Relaxed structures from a DFT study of a Ge dangling bond (backed by three Ge) near the interface of GeO2 on Ge(001) (model 2)

They can include metastable forms and reference structures, such as a clean host or a free molecule. Learned potentials proposed many of the starting structures, and made any amorphous part.

A reaction's end (Ge124H5O64, net moment 1 μB), relaxed in HSE06:
193
Lattice="11.3532 0 0 0 11.3532 0 -0.3471 0.6245 28.2975" pbc="T T T"
O 11.121 2.514 0.1
Ge 4.583 4.328 0.115
Ge 7.654 1.679 0.199
O 6.219 8.172 0.155
O 0.668 8.373 0.198
O 3.996 9.807 0.362
O 9.858 10.162 0.902
O 9.549 4.511 1.04
Ge 2.91 5.71 1.411
Ge 5.215 8.968 1.357
Ge 11.073 9.016 1.549
Ge 5.87 2.834 1.56
Ge 8.408 5.725 1.649
Ge 8.714 11.343 1.637
Ge 2.255 0.759 1.772
Ge 0.389 2.442 1.765
Ge 1.381 4.42 2.843
Ge 4.122 7.286 2.849
Ge 6.912 10.155 2.822
Ge 9.815 7.319 2.859
Ge 4.204 1.648 2.965
Ge 1.293 10.226 3.011
Ge 9.927 1.504 3.129
Ge 6.977 4.393 3.082
Ge 11.266 5.859 4.24
Ge 2.719 8.695 4.306
Ge 8.325 8.688 4.27
Ge 5.582 0.18 4.353
Ge 8.462 2.995 4.42
Ge 2.811 3.112 4.37
Ge 5.547 5.913 4.36
Ge 11.27 0.129 4.576
Ge 1.295 7.271 5.729
Ge 1.4 1.639 5.798
Ge 6.995 1.591 5.796
Ge 9.899 4.449 5.757
Ge 4.158 4.505 5.822
Ge 7.007 7.283 5.775
Ge 4.167 10.092 5.752
Ge 9.746 10.052 5.8
Ge 2.778 0.184 7.184
Ge 8.396 0.162 7.214
Ge -0.047 3.037 7.198
Ge 5.583 3.044 7.188
Ge 2.71 5.889 7.205
Ge 8.445 5.851 7.161
Ge 5.584 8.694 7.19
Ge 11.207 8.653 7.176
Ge 1.299 10.12 8.549
Ge 4.172 1.612 8.613
Ge 9.857 1.596 8.588
Ge 1.329 4.448 8.649
Ge 7.016 4.451 8.593
Ge 9.835 7.238 8.631
Ge 4.165 7.277 8.609
Ge 6.987 10.114 8.635
Ge 8.436 3.025 9.987
Ge 5.583 5.844 10.031
Ge 2.722 8.714 9.957
Ge 8.4 8.659 10.024
Ge -0.081 11.534 10.019
Ge 5.588 11.565 10.025
Ge 2.755 3.019 10.053
Ge -0.1 5.841 10.063
Ge 7.005 1.654 11.424
Ge 1.36 7.291 11.406
Ge 4.135 10.126 11.365
Ge 9.845 10.075 11.404
Ge 1.33 1.601 11.477
Ge 4.184 4.425 11.49
Ge 9.818 4.411 11.459
Ge 6.974 7.267 11.477
Ge 8.386 11.504 12.744
Ge -0.067 8.664 12.823
Ge 5.488 8.712 12.812
Ge 2.795 11.521 12.843
Ge -0.103 3.02 12.896
Ge 5.615 3.029 12.939
Ge 8.397 5.821 12.881
Ge 2.773 5.906 12.854
Ge 9.782 1.506 14.184
Ge 9.917 7.197 14.236
Ge 1.397 10.055 14.215
Ge 6.918 10.155 14.154
Ge 4.239 1.518 14.328
Ge 1.344 4.526 14.267
Ge 6.999 4.467 14.42
Ge 4.128 7.333 14.351
Ge 8.272 8.571 15.364
Ge 2.84 3.097 15.537
Ge -0.02 11.51 15.496
Ge 8.398 2.888 15.641
Ge -0.1 5.842 15.806
Ge 5.872 6.291 15.768
Ge 2.671 8.68 15.82
Ge 5.635 11.431 15.823
O 7.164 7.429 16.123
Ge 1.238 1.791 16.767
O 8.814 9.469 16.768
Ge 10.12 3.975 16.947
Ge 7.047 1.581 17.183
Ge 10.374 10.116 17.226
Ge 1.028 7.469 17.305
Ge 4.046 10.111 17.256
O 5.275 6.223 17.445
O 0.076 2.92 17.517
O -0.05 8.758 17.863
O 5.885 2.69 18.007
H 3.55 4.688 17.982
H 3.039 4.23 18.275
Ge 2.595 0.529 18.359
O 9.22 4.266 18.438
O 4.599 8.925 18.484
O 9.985 11.274 18.479
O 1.603 6.669 18.783
Ge 5.316 7.361 18.786
Ge 8.358 0.456 18.918
O 7.363 10.355 18.996
O 3.368 1.912 19.18
Ge 5.011 2.375 19.485
O 1.573 10.988 19.479
O 6.809 7.724 19.631
O 4.417 6.413 19.958
Ge 9.804 4.265 20.072
O 5.732 0.944 20.186
H 8.525 1.186 20.243
O 10.713 5.745 20.282
Ge 1.1 5.922 20.285
Ge 7.297 9.25 20.319
O 10.766 2.868 20.491
O 1.781 4.305 20.53
O 5.152 3.652 20.638
O 8.369 4.059 21.018
O 8.843 9.037 21.059
Ge 1.061 11.256 21.119
Ge 5.004 5.297 21.158
Ge 0.891 3.053 21.399
O 10.717 11.036 21.375
O 1.631 1.497 21.555
O 6.339 9.981 21.607
O 1.525 6.89 21.67
Ge 5.708 11.591 21.773
O 6.47 5.842 21.916
O 1.772 9.963 22.022
O 3.951 8.286 22.314
Ge 9.74 9.92 22.276
Ge 7.842 4.915 22.43
O 3.814 5.374 22.426
O 4.14 11.309 22.458
Ge 2.956 6.863 22.662
O 6.458 1.41 22.789
Ge 3.306 9.836 22.794
O 9.189 5.895 22.916
O 0.505 3.592 23.007
O 10.393 8.583 23.171
O 8.8 10.948 23.332
O 7.437 3.876 23.755
Ge 9.344 7.356 23.839
O 7.705 7.962 24.01
Ge 6.715 2.37 24.205
O 0.628 11.057 24.267
O 2.652 6.969 24.38
H 1.375 10.455 24.423
O 3.014 9.758 24.535
Ge 0.927 3.277 24.662
O 2.581 2.729 24.766
Ge 8.471 11.233 25.02
O 7.86 1.508 25.191
O 5.348 2.809 25.179
O 10.211 7.056 25.299
O 0.703 4.817 25.408
Ge 3.368 8.233 25.357
O 5.114 8.159 25.378
Ge 6.824 8.504 25.418
O -0.09 2.121 25.478
O 7.16 10.213 25.584
Ge 0.122 11.762 25.767
Ge 3.817 2.749 25.986
O 9.858 11.144 26.082
Ge 10.779 5.69 26.186
O 9.39 4.692 26.555
O 7.524 7.572 26.712
O 2.52 8.191 26.864
O 3.824 1.305 26.977
O 3.519 4.129 27.017
O 1.272 11.352 27.02
H 6.64 1.813 27.225
O 0.175 6.378 27.591
O 5.355 6.101 27.678
Ge 1.327 7.619 28.048
Ge 2.682 11.787 28
Ge 9.184 3.87 28.089
Ge 6.617 7.228 28.165

A reaction's end (Ge124H5O64, net moment 1 μB), relaxed in HSE06:
193
Lattice="11.3532 0 0 0 11.3532 0 -0.3471 0.6245 28.2975" pbc="T T T"
O 11.122 2.522 0.096
Ge 4.582 4.326 0.109
Ge 7.655 1.683 0.192
O 6.22 8.178 0.152
O 0.671 8.375 0.203
O 3.992 9.81 0.357
O 9.857 10.163 0.901
O 9.547 4.513 1.04
Ge 2.907 5.702 1.415
Ge 5.212 8.971 1.352
Ge 5.87 2.834 1.554
Ge 8.407 5.729 1.649
Ge 11.072 9.019 1.55
Ge 8.711 11.344 1.632
Ge 2.254 0.762 1.773
Ge 0.386 2.443 1.763
Ge 4.12 7.287 2.844
Ge 6.911 10.156 2.821
Ge 1.379 4.416 2.85
Ge 9.815 7.321 2.86
Ge 4.204 1.65 2.964
Ge 1.292 10.229 3.011
Ge 9.924 1.506 3.125
Ge 6.975 4.395 3.078
Ge 11.264 5.861 4.242
Ge 2.721 8.698 4.303
Ge 8.326 8.69 4.271
Ge 5.582 0.184 4.352
Ge 8.461 2.999 4.416
Ge 2.812 3.109 4.374
Ge 5.547 5.918 4.355
Ge 11.268 0.133 4.574
Ge 1.298 7.272 5.726
Ge 1.398 1.636 5.8
Ge 6.996 1.597 5.794
Ge 4.16 4.51 5.818
Ge 9.896 4.451 5.757
Ge 7.006 7.284 5.773
Ge 4.167 10.094 5.751
Ge 9.75 10.054 5.8
Ge 2.778 0.183 7.187
Ge 8.395 0.165 7.21
Ge -0.047 3.039 7.196
Ge 5.587 3.054 7.186
Ge 2.711 5.892 7.203
Ge 8.443 5.854 7.162
Ge 5.583 8.695 7.189
Ge 11.216 8.655 7.174
Ge 4.169 1.627 8.602
Ge 9.858 1.597 8.584
Ge 1.328 4.452 8.646
Ge 7.016 4.459 8.604
Ge 9.841 7.242 8.623
Ge 4.166 7.277 8.608
Ge 1.312 10.111 8.559
Ge 6.986 10.12 8.63
Ge 5.582 0.226 10.007
Ge 8.439 3.02 9.989
Ge 5.578 5.852 10.042
Ge 2.736 8.702 9.976
Ge 8.408 8.665 10.009
Ge -0.084 11.531 10.012
Ge 2.752 3.026 10.051
Ge -0.102 5.842 10.06
Ge 6.997 1.654 11.418
Ge 1.354 7.277 11.416
Ge 4.156 10.136 11.362
Ge 9.846 10.077 11.403
Ge 1.335 1.596 11.471
Ge 4.175 4.427 11.499
Ge 9.83 4.41 11.467
Ge 6.989 7.284 11.468
Ge 8.382 11.511 12.734
Ge -0.067 8.666 12.82
Ge 5.572 8.787 12.807
Ge 2.787 11.504 12.829
Ge -0.109 2.994 12.888
Ge 5.607 3.026 12.936
Ge 8.385 5.812 12.869
Ge 2.821 5.956 12.862
Ge 9.754 1.521 14.171
Ge 9.906 7.192 14.208
Ge 1.379 10.062 14.219
Ge 6.97 10.194 14.208
Ge 4.223 1.495 14.29
Ge 4.177 7.44 14.282
Ge 6.969 4.483 14.414
Ge 1.873 5.022 14.887
Ge 8.296 8.554 15.398
Ge -0.096 11.481 15.482
Ge 8.374 2.907 15.628
Ge 2.863 2.961 15.644
Ge 5.83 6.322 15.739
Ge 2.66 8.678 15.803
Ge 5.611 11.448 15.828
H 2.796 5.847 15.851
Ge -0.183 5.917 15.885
O 7.159 7.412 16.101
H 3.834 3.487 16.708
Ge 1.159 1.721 16.772
Ge 10.096 3.977 16.949
O 8.904 9.244 16.89
Ge 7.021 1.615 17.18
Ge 4.018 10.117 17.252
Ge 10.373 10.111 17.264
O 5.237 6.237 17.415
Ge 0.996 7.524 17.355
O 0.071 2.937 17.489
O 5.907 2.734 18.048
O 0.097 8.914 17.982
Ge 2.568 0.531 18.366
O 9.214 4.238 18.457
O 4.567 8.929 18.478
O 9.951 11.315 18.462
O 1.622 6.659 18.779
Ge 5.287 7.36 18.766
Ge 8.322 0.48 18.906
O 7.329 10.375 18.955
O 3.335 1.974 19.094
Ge 4.975 2.384 19.481
O 1.627 10.99 19.543
O 6.783 7.737 19.604
O 4.405 6.396 19.941
Ge 9.835 4.235 20.078
O 5.63 0.917 20.169
H 8.474 1.186 20.247
O 10.742 5.719 20.279
Ge 1.13 5.914 20.287
Ge 7.276 9.266 20.279
O 10.825 2.849 20.466
O 1.828 4.307 20.547
O 5.116 3.639 20.659
O 8.838 9.08 21
O 8.424 4 21.054
Ge 5.009 5.296 21.148
Ge 1.082 11.264 21.167
Ge 0.928 3.056 21.405
O 10.732 11.049 21.389
O 1.669 1.504 21.594
O 6.333 9.991 21.581
O 1.548 6.89 21.671
O 6.508 5.831 21.845
Ge 5.695 11.596 21.768
O 1.783 9.968 22.07
Ge 9.726 9.926 22.248
O 3.965 8.296 22.342
Ge 7.853 4.9 22.419
O 3.855 5.395 22.447
O 4.17 11.311 22.543
O 6.48 1.442 22.73
Ge 2.971 6.869 22.674
Ge 3.318 9.84 22.838
O 9.192 5.89 22.911
O 0.501 3.603 23.001
O 10.372 8.578 23.132
O 8.783 10.938 23.317
O 7.402 3.897 23.757
Ge 9.338 7.355 23.825
O 7.695 7.952 24.003
Ge 6.705 2.37 24.177
O 0.631 11.061 24.277
O 2.648 6.966 24.389
H 1.365 10.449 24.444
O 3.011 9.751 24.576
Ge 0.914 3.284 24.658
O 2.565 2.731 24.765
Ge 8.461 11.231 25.004
O 7.847 1.506 25.164
O 5.33 2.779 25.151
O 10.213 7.067 25.284
O 0.694 4.822 25.41
O 5.115 8.141 25.384
Ge 3.369 8.218 25.377
Ge 6.823 8.498 25.415
O -0.107 2.128 25.47
O 7.154 10.209 25.572
Ge 0.11 11.771 25.768
Ge 3.809 2.746 25.975
O 9.844 11.149 26.072
Ge 10.769 5.7 26.179
O 9.381 4.703 26.552
O 7.528 7.575 26.713
O 2.53 8.167 26.888
O 3.813 1.307 26.974
O 3.529 4.133 27.003
O 1.251 11.366 27.033
H 6.645 1.825 27.212
O 0.157 6.386 27.59
O 5.354 6.106 27.683
Ge 2.674 11.791 27.999
Ge 9.185 3.877 28.085
Ge 1.319 7.611 28.059
Ge 6.618 7.234 28.164
